Relaxed surfaces of TiGe2 (Fddd)

Miller indices refer to the conventional cell with roughly a = 8.5 Å, b = 5.0 Å, c = 8.6 Å. A slab's termination, or an adsorbate's site, needn't be the most stable one. Unless it was free, the lattice is the bulk crystal's, which may come from another functional.

A (311) slab (20 Ge and 10 Ti atoms), relaxed in LDA:
30
Lattice="4.9833 0 0 -1.297 7.7058 0 0 0 24.7414" pbc="T T F"
Ge 3.685 4.575 7.309
Ge 2.409 2.134 7.377
Ti -0.014 7.222 7.563
Ge 2.473 7.705 7.699
Ge 1.195 4.972 7.955
Ti -0.042 2.42 8.063
Ge 3.655 6.165 9.649
Ge 1.289 1.034 9.743
Ti 2.449 3.579 9.745
Ge 3.756 1.403 10.303
Ge -0.046 4.003 10.284
Ti 1.186 6.522 10.268
Ge 1.217 2.586 12.099
Ge 2.458 5.131 12.057
Ti -1.287 7.698 12.056
Ge 2.503 0.369 12.642
Ti 3.71 2.963 12.686
Ge -0.034 5.53 12.685
Ge -0.036 1.552 14.438
Ti 1.238 4.139 14.473
Ge 2.469 6.658 14.457
Ge 2.432 1.921 14.998
Ti -0.026 7.082 14.996
Ge 3.751 4.496 15.093
Ti 3.762 0.535 16.678
Ge 1.228 5.689 16.786
Ge -0.05 2.956 17.042
Ti 2.437 3.439 17.178
Ge 1.312 0.821 17.364
Ge 3.722 6.086 17.432

A (111) slab (16 Ge and 8 Ti atoms), relaxed in LDA:
24
Lattice="4.8971 0 0 -1.2504 4.8239 0 0 0 29.6832" pbc="T T F"
Ge 3.744 2.569 7.584
Ge 2.314 0.455 8.195
Ti 1.227 2.801 8.661
Ti 3.628 4.823 9.505
Ge 3.657 2.231 10.005
Ge 1.22 4.224 10.794
Ge 1.209 1.622 11.16
Ge 3.666 3.587 12.161
Ti 3.678 0.996 12.438
Ti 1.254 2.93 13.404
Ge 1.295 0.372 13.728
Ge 3.731 2.309 14.666
Ge 2.468 4.552 15.017
Ge 1.258 1.665 15.955
Ti 0.049 3.93 16.279
Ti 3.772 1.041 17.245
Ge 2.534 3.274 17.522
Ge 1.344 0.415 18.523
Ge 0.082 2.636 18.89
Ge 2.543 4.63 19.678
Ti 2.572 2.038 20.178
Ti 0.076 4.06 21.022
Ge 0.239 1.582 21.489
Ge 2.456 4.291 22.099

A (100) slab (16 Ge and 8 Ti atoms), relaxed in LDA:
24
Lattice="4.9491 0 0 -2.4745 4.3255 0 0 0 30.8646" pbc="T T F"
Ge 0 0 7.473
Ti -1.237 2.163 8.182
Ge 2.475 0 8.6
Ge 1.237 2.163 9.285
Ti 0 0 10.215
Ge -1.237 2.163 10.864
Ge 2.475 0 11.539
Ti 1.237 2.163 12.206
Ge 0 0 12.96
Ge -1.237 2.163 13.69
Ti 2.475 0 14.386
Ge 1.237 2.163 15.053
Ge 0 0 15.811
Ti -1.237 2.163 16.479
Ge 2.475 0 17.175
Ge 1.237 2.163 17.904
Ti 0 0 18.659
Ge -1.237 2.163 19.326
Ge 2.475 0 20
Ti 1.237 2.163 20.65
Ge 0 0 21.58
Ge -1.237 2.163 22.265
Ti 2.475 0 22.683
Ge 1.237 2.163 23.392

A (001) slab (16 Ge and 8 Ti atoms), relaxed in LDA:
24
Lattice="4.8971 0 0 -2.3963 4.2708 0 0 0 29.8393" pbc="T T F"
Ge 0.05 1.472 7.245
Ge 2.451 2.798 7.245
Ti 2.449 0 7.397
Ge 3.7 0.739 9.474
Ti 1.25 2.135 9.531
Ge -1.199 3.532 9.474
Ge 1.226 0.713 11.676
Ti -1.198 2.135 11.679
Ge 1.275 3.558 11.676
Ti 0 0 13.84
Ge 2.478 1.415 13.836
Ge 0.023 2.855 13.836
Ti 2.449 0 15.999
Ge 0.029 1.415 16.003
Ge 2.471 2.855 16.003
Ge 3.674 0.713 18.164
Ti 1.25 2.135 18.16
Ge -1.173 3.558 18.164
Ti -1.198 2.135 20.309
Ge 1.252 0.739 20.365
Ge 1.249 3.532 20.365
Ti 0 0 22.443
Ge 2.499 1.472 22.594
Ge 0.002 2.798 22.594
